Relaxed structures from a DFT study of MeOH adsorbed on bare amorphous InGaZnO4

They can include metastable forms and reference structures, such as a clean host or a free molecule. Learned potentials proposed many of the starting structures, and made any amorphous part.

A slab (CGa12H10In12O52Zn12), relaxed in r2SCAN+rVV10 with the first 49 atoms held:
99
Lattice="10.829 0 0 0.3179 10.7511 0 0 0 28" pbc="T T F"
H 6.159 1.301 5.038
H 9.985 6.903 5
O 6.706 1.677 5.732
H 1.831 8.44 5.737
O 10.09 6.826 5.95
H 6.772 5.285 6.134
O 8.868 9.608 6.05
O 2.513 8.651 6.381
H 3.297 10.146 6.561
Zn 3.717 7.121 6.902
Zn 6.086 3.032 7.03
O 6.423 4.947 6.963
O 2.601 5.678 7.016
In 7.698 0.346 7.124
Zn 0.766 6.134 7.088
Ga 9.493 8.29 7.071
O 3.888 10.652 7.162
O 5.386 7.717 7.442
O 4.489 2.702 8.114
O 0.259 7.92 8.051
O 1.716 3.176 8.243
Zn 1.709 9.127 8.236
Ga 4.83 9.322 8.173
O 7.258 2.042 8.269
In 2.622 1.39 8.402
H 9.552 5.044 8.396
O 10.501 5.272 8.447
O 8.415 7.617 8.45
O 6.345 10.305 8.376
In 3.377 4.463 8.578
In 6.727 6.307 8.645
O 9.246 10.389 8.787
O 0.994 0.127 8.881
O 3.435 8.629 9.243
In 5.629 1.426 9.6
O 8.09 4.944 9.619
O 4.987 5.459 9.582
Ga 10.218 0.599 9.681
O 9.913 2.411 9.734
Zn 8.079 2.971 9.749
In 10.23 7.105 9.838
In 7.68 9.351 9.783
In 0.573 3.853 9.89
O 3.678 0.929 10.12
O 2.184 5.177 10.183
Zn 4.381 7.154 10.381
O 6.287 7.765 10.385
O 6.467 2.804 10.964
Zn 2.419 8.977 10.968
O 6.556 0.068 10.996
O 0.61 8.424 10.97
O 10.43 5.525 11.191
O 8.83 8.299 11.19
Zn 5.684 4.549 11.288
O 1.503 2.464 11.429
Ga 8.698 4.988 11.422
O 9.991 0.297 11.523
Ga 2.934 1.269 11.8
O 3.237 7.313 11.921
Ga 7.113 7.489 12.104
Ga 10.22 9.265 12.073
In 2.369 5.388 12.228
O 7.146 5.643 12.152
O 9.033 3.419 12.325
O 2.89 10.256 12.29
In 10.655 2.018 12.649
O 4.26 4.569 12.607
In 6.436 1.201 12.659
O 4.373 1.688 12.89
O 5.8 8.351 13.272
Zn 3.903 8.484 13.354
O 8.343 7.764 13.544
O 1.224 4.709 13.823
O 10.706 9.577 13.843
O 6.553 2.913 13.94
Ga 4.71 3.285 13.852
O 1.382 1.492 14.027
Zn 1.892 10.4 14
Ga 8.296 3.391 14.058
O 7.532 10.652 14.149
O 9.402 1.95 14.407
Ga 7.096 8.924 14.46
Zn 9.085 0.108 14.712
O 2.548 8.743 14.688
Zn 0.839 8.082 14.831
O 8.866 4.962 14.879
Ga 8.661 6.829 15.095
In 1.968 3.072 15.224
Ga 10.773 5.032 15.185
O 3.918 3.324 15.442
O 10.494 6.844 15.5
O 7.651 8.073 16.019
O 0.513 3.841 16.375
H 8.718 9.204 16.485
O 9.37 9.981 16.53
C 8.711 0.082 17.642
H 7.678 0.423 17.561
H 9.381 0.94 17.617
H 9.168 10.284 18.573

A slab (CGa12H10In12O52Zn12), relaxed in r2SCAN+rVV10 with the first 49 atoms held:
99
Lattice="10.829 0 0 0.3179 10.7511 0 0 0 28" pbc="T T F"
H 6.159 1.301 5.038
H 9.985 6.903 5
O 6.706 1.677 5.732
H 1.831 8.44 5.737
O 10.09 6.826 5.95
H 6.772 5.285 6.134
O 8.868 9.608 6.05
O 2.513 8.651 6.381
H 3.297 10.146 6.561
Zn 3.717 7.121 6.902
Zn 6.086 3.032 7.03
O 6.423 4.947 6.963
O 2.601 5.678 7.016
In 7.698 0.346 7.124
Zn 0.766 6.134 7.088
Ga 9.493 8.29 7.071
O 3.888 10.652 7.162
O 5.386 7.717 7.442
O 4.489 2.702 8.114
O 0.259 7.92 8.051
O 1.716 3.176 8.243
Zn 1.709 9.127 8.236
Ga 4.83 9.322 8.173
O 7.258 2.042 8.269
In 2.622 1.39 8.402
H 9.552 5.044 8.396
O 10.501 5.272 8.447
O 8.415 7.617 8.45
O 6.345 10.305 8.376
In 3.377 4.463 8.578
In 6.727 6.307 8.645
O 9.246 10.389 8.787
O 0.994 0.127 8.881
O 3.435 8.629 9.243
In 5.629 1.426 9.6
O 8.09 4.944 9.619
O 4.987 5.459 9.582
Ga 10.218 0.599 9.681
O 9.913 2.411 9.734
Zn 8.079 2.971 9.749
In 10.23 7.105 9.838
In 7.68 9.351 9.783
In 0.573 3.853 9.89
O 3.678 0.929 10.12
O 2.184 5.177 10.183
Zn 4.381 7.154 10.381
O 6.287 7.765 10.385
O 6.467 2.804 10.964
Zn 2.419 8.977 10.968
O 6.556 0.067 10.995
O 0.608 8.422 10.98
O 10.43 5.525 11.19
O 8.829 8.301 11.191
Zn 5.687 4.55 11.286
O 1.504 2.465 11.433
Ga 8.7 4.985 11.423
O 9.991 0.297 11.523
Ga 2.936 1.27 11.801
O 3.237 7.313 11.919
Ga 7.117 7.488 12.102
Ga 10.214 9.269 12.08
In 2.372 5.387 12.227
O 7.148 5.642 12.153
O 9.037 3.418 12.326
O 2.889 10.257 12.29
O 4.262 4.567 12.604
In 6.438 1.196 12.66
In 10.658 2.013 12.652
O 4.375 1.687 12.891
O 5.801 8.348 13.267
Zn 3.906 8.485 13.348
O 8.346 7.763 13.544
O 1.227 4.722 13.826
O 6.558 2.909 13.936
Ga 4.715 3.285 13.851
O 10.703 9.586 13.852
O 1.387 1.493 14.033
Zn 1.891 10.4 14
Ga 8.3 3.387 14.059
O 7.534 10.639 14.142
O 9.408 1.948 14.405
Ga 7.091 8.916 14.462
Zn 9.064 0.12 14.749
O 2.544 8.734 14.677
Zn 0.838 8.057 14.775
O 8.87 4.958 14.879
Ga 8.654 6.82 15.091
In 1.975 3.079 15.222
Ga 10.775 5.034 15.189
O 3.924 3.333 15.439
O 10.491 6.85 15.499
O 7.627 8.046 16.018
O 0.525 3.849 16.379
H 8.636 9.193 16.518
O 9.225 10.02 16.558
H 11.029 9.143 17.171
C 10.29 9.882 17.502
H 10.448 0.104 17.609
H 9.889 9.566 18.465

A slab (CGa12H10In12O52Zn12), relaxed in r2SCAN+rVV10 with the first 49 atoms held:
99
Lattice="10.829 0 0 0.3179 10.7511 0 0 0 28" pbc="T T F"
H 6.159 1.301 5.038
H 9.985 6.903 5
O 6.706 1.677 5.732
H 1.831 8.44 5.737
O 10.09 6.826 5.95
H 6.772 5.285 6.134
O 8.868 9.608 6.05
O 2.513 8.651 6.381
H 3.297 10.146 6.561
Zn 3.717 7.121 6.902
Zn 6.086 3.032 7.03
O 6.423 4.947 6.963
O 2.601 5.678 7.016
In 7.698 0.346 7.124
Zn 0.766 6.134 7.088
Ga 9.493 8.29 7.071
O 3.888 10.652 7.162
O 5.386 7.717 7.442
O 4.489 2.702 8.114
O 0.259 7.92 8.051
O 1.716 3.176 8.243
Zn 1.709 9.127 8.236
Ga 4.83 9.322 8.173
O 7.258 2.042 8.269
In 2.622 1.39 8.402
H 9.552 5.044 8.396
O 10.501 5.272 8.447
O 8.415 7.617 8.45
O 6.345 10.305 8.376
In 3.377 4.463 8.578
In 6.727 6.307 8.645
O 9.246 10.389 8.787
O 0.994 0.127 8.881
O 3.435 8.629 9.243
In 5.629 1.426 9.6
O 8.09 4.944 9.619
O 4.987 5.459 9.582
Ga 10.218 0.599 9.681
O 9.913 2.411 9.734
Zn 8.079 2.971 9.749
In 10.23 7.105 9.838
In 7.68 9.351 9.783
In 0.573 3.853 9.89
O 3.678 0.929 10.12
O 2.184 5.177 10.183
Zn 4.381 7.154 10.381
O 6.287 7.765 10.385
O 6.467 2.804 10.964
Zn 2.419 8.977 10.968
O 6.555 0.067 10.995
O 0.608 8.423 10.98
O 10.43 5.525 11.19
O 8.829 8.301 11.191
Zn 5.687 4.55 11.286
O 1.504 2.465 11.434
Ga 8.7 4.985 11.423
O 9.991 0.297 11.523
Ga 2.936 1.27 11.801
O 3.236 7.313 11.919
Ga 7.117 7.488 12.102
Ga 10.215 9.269 12.08
In 2.372 5.387 12.227
O 7.148 5.642 12.153
O 9.037 3.418 12.327
O 2.888 10.257 12.29
O 4.262 4.567 12.604
In 6.437 1.196 12.661
In 10.657 2.012 12.653
O 4.374 1.687 12.891
O 5.8 8.347 13.266
Zn 3.905 8.484 13.349
O 8.345 7.763 13.545
O 1.227 4.723 13.827
O 6.557 2.909 13.935
Ga 4.715 3.285 13.85
O 10.703 9.586 13.851
O 1.385 1.493 14.036
Zn 1.892 10.401 14.001
Ga 8.3 3.386 14.06
O 7.532 10.639 14.145
O 9.406 1.946 14.406
Ga 7.089 8.915 14.462
O 2.543 8.734 14.678
Zn 9.062 0.118 14.751
Zn 0.835 8.061 14.777
O 8.87 4.957 14.88
Ga 8.651 6.819 15.091
In 1.975 3.081 15.223
Ga 10.774 5.035 15.19
O 3.924 3.334 15.439
O 10.489 6.851 15.5
O 7.621 8.043 16.018
O 0.525 3.851 16.38
H 8.629 9.189 16.52
O 9.227 10.012 16.557
H 10.945 9.024 17.235
H 10.544 0.039 17.504
C 10.292 9.863 17.499
H 9.882 9.688 18.494
